Relaxed structures from a DFT study of O on Se's site in free-standing monolayer 1T-PtSe2

They can include metastable forms and reference structures, such as a clean host or a free molecule. Learned potentials proposed many of the starting structures, and made any amorphous part.

A slab (OPt25Se49, charge -2), relaxed in rev-vdW-DF2:
75
Lattice="18.5935 0 0 -9.2967 16.1024 0 0 0 19" pbc="T T F"
Se 1.889 1.056 8.088
Se 16.707 1.057 8.085
Se 0.001 4.326 8.083
Se 5.587 1.082 8.215
Se 9.296 1.075 8.235
Se 13.006 1.08 8.211
Se 3.712 4.29 8.233
Se 14.883 4.289 8.229
Se -1.869 7.519 8.21
Se 1.871 7.519 8.21
Se -3.72 10.735 8.235
Se 0.001 10.736 8.223
Se 3.72 10.735 8.234
Se -5.581 13.944 8.215
Se 5.58 13.944 8.21
Se -1.859 13.956 8.225
Se 1.859 13.955 8.223
Se 9.297 13.965 8.233
Se 7.446 4.301 8.267
Se 11.144 4.301 8.262
Se 5.589 7.52 8.262
Se 9.296 7.515 8.311
Se 13.003 7.521 8.262
Se 7.438 10.722 8.262
Se 11.154 10.724 8.266
Pt 0 0.075 9.406
Pt -1.795 3.183 9.401
Pt 1.795 3.183 9.405
Pt 3.706 0.007 9.495
Pt 14.888 0.007 9.49
Pt 0.001 6.426 9.489
Pt 7.433 0.004 9.553
Pt 11.161 0.004 9.551
Pt 5.539 3.212 9.572
Pt 9.297 3.214 9.588
Pt 13.054 3.212 9.566
Pt -3.692 6.411 9.566
Pt 3.694 6.412 9.568
Pt 7.414 6.429 9.609
Pt 11.179 6.428 9.607
Pt -5.573 9.664 9.588
Pt -1.86 9.656 9.55
Pt 1.861 9.656 9.55
Pt 5.573 9.664 9.587
Pt 9.295 9.687 9.609
Pt -7.45 12.92 9.571
Pt -3.724 12.884 9.553
Pt 0 12.882 9.551
Pt 3.725 12.884 9.551
Pt 7.451 12.918 9.568
O -0.003 2.15 10.197
Se 3.59 2.126 10.827
Se 15.005 2.125 10.822
Se -1.775 5.266 10.822
Se 1.777 5.268 10.823
Se 7.483 15.15 10.823
Se -7.483 15.151 10.828
Se 7.423 2.136 10.895
Se 11.173 2.137 10.891
Se 5.535 5.343 10.914
Se 13.059 5.343 10.909
Se 9.298 5.358 10.915
Se -3.701 8.579 10.89
Se 0 8.562 10.861
Se 3.702 8.579 10.891
Se 7.428 8.594 10.917
Se 11.165 8.592 10.915
Se -5.576 11.827 10.894
Se -1.858 11.808 10.877
Se 1.859 11.809 10.877
Se 5.578 11.827 10.891
Se 9.297 11.858 10.914
Se -3.74 15.041 10.865
Se 0.001 15.028 10.878
Se 3.741 15.041 10.861
